Relaxed structures: Al0.125Ga0.875As0.4375P0.5625/GaAs0.1875P0.8125 on GaAs(001)

Each layer is strained to the substrate's lattice, and an alloy is one quasirandom cell.

Bulk Al0.125Ga0.875As0.4375P0.5625, strained in its (001) plane (2 Al, 7 As, 14 Ga and 9 P atoms), relaxed in r2SCAN+rVV10:
32
Lattice="7.9917 0 0 0 7.9917 0 0 0 10.8387" pbc="T T T"
Al 7.948 0 0.619
Ga 3.999 4.046 0.719
Ga 7.987 3.998 0.674
Ga 4.04 7.942 0.667
P 1.983 4.011 2.006
P 6.007 4.01 2.01
As 1.983 7.978 2.006
P 6.009 7.975 2.008
Ga 1.998 2.049 3.338
Ga 5.995 2.005 3.306
Al 1.948 5.944 3.384
Ga 6.044 5.984 3.355
As 4.004 2.022 4.732
As 7.985 2.018 4.733
As 4.002 5.969 4.727
P 7.987 5.97 4.729
Ga 7.984 4.046 6.133
Ga 0 7.939 6.053
Ga 3.997 7.989 6.097
Ga 4.003 3.999 6.179
P 1.984 4.011 7.474
P 6.007 4.01 7.472
As 1.984 7.978 7.479
As 6.009 7.978 7.479
Ga 1.946 2.047 8.82
Ga 6.044 2.054 8.807
Ga 1.996 5.946 8.865
Ga 5.996 5.938 8.852
As 4.004 2.02 10.171
P 7.982 2.022 10.175
P 4.004 5.972 10.172
P 7.984 5.972 10.175

A superlattice of the two layers (4 Al, 16 As, 44 Ga and 32 P atoms), relaxed in r2SCAN:
96
Lattice="7.9917 0 0 0 7.9917 0 0 0 32.2047" pbc="T T T"
Ga 4.041 7.976 0.65
Ga 4.012 4.012 0.684
Ga 7.979 4.036 0.7
Al 7.95 7.946 0.67
P 2.001 4.014 1.994
P 5.995 4.011 2.016
As 2.001 7.976 2.018
P 5.994 7.974 2.019
Ga 5.995 2.007 3.309
Ga 1.999 2.055 3.334
Al 1.967 5.939 3.383
Ga 6.024 5.981 3.358
As 4.002 2.022 4.732
As 7.987 2.019 4.728
As 4 5.968 4.744
P 7.987 5.967 4.712
Ga 0 7.935 6.042
Ga 3.996 0 6.099
Ga 7.984 4.048 6.127
Ga 4.004 3.996 6.182
P 1.983 4.01 7.47
P 6.01 4.01 7.47
As 1.981 7.978 7.473
As 6.011 7.979 7.473
Ga 1.945 2.047 8.81
Ga 6.047 2.055 8.803
Ga 5.997 5.938 8.849
Ga 1.995 5.945 8.855
As 4.002 2.019 10.164
P 7.985 2.022 10.165
P 4.002 5.969 10.164
P 7.986 5.971 10.166
Al 7.95 0 11.441
Ga -0.001 3.997 11.502
Ga 4.041 7.939 11.494
Ga 3.995 4.046 11.552
P 1.979 4.013 12.848
P 6.01 4.01 12.829
As 1.979 7.977 12.826
P 6.013 7.977 12.823
Ga 5.995 2.006 14.116
Ga 1.997 2.039 14.166
Al 1.935 5.956 14.216
Ga 6.053 5.984 14.167
As 4.012 2.012 15.547
As 4.009 5.98 15.521
As 7.976 2.01 15.552
P 7.974 5.982 15.571
Ga 7.978 4.034 16.949
Ga 4.045 7.976 16.915
Ga 7.943 7.954 16.908
Ga 4.007 4.012 16.96
P 2 4.013 18.265
P 5.99 4.011 18.269
As 2.001 7.978 18.265
P 5.991 7.978 18.271
Ga 2.037 2.044 19.597
Ga 5.957 2.009 19.556
Ga 2.001 5.951 19.646
Ga 5.99 5.984 19.606
P 4.01 2.013 20.924
As 7.979 2.012 20.934
P 4.008 5.981 20.939
P 7.978 5.979 20.937
Ga 4.039 0.001 22.227
Ga 4.005 3.997 22.268
Ga 7.982 4.039 22.307
Ga 7.946 7.947 22.262
P 2.004 4.003 23.599
P 5.986 4.002 23.598
As 2.004 7.987 23.598
P 5.986 7.985 23.599
Ga 1.997 2.043 24.949
Ga 5.994 2.007 24.905
Ga 5.987 5.984 24.913
Ga 2.004 5.95 24.957
P 4.009 2.011 26.238
P 7.977 2.012 26.241
P 4.009 5.981 26.238
P 7.977 5.98 26.244
Ga 7.947 0.002 27.536
Ga 4.038 7.985 27.521
Ga 4.005 4.003 27.561
Ga 7.981 3.993 27.578
P 2.009 4 28.881
P 5.983 3.999 28.881
As 2.006 7.988 28.885
P 5.983 7.988 28.88
Ga 2.053 2.044 30.227
Ga 5.943 2.007 30.18
Ga 2 5.948 30.249
Ga 5.992 5.983 30.202
As 7.977 2.007 31.545
P 4.012 5.982 31.542
P 7.976 5.98 31.541
P 4.015 2.01 31.566
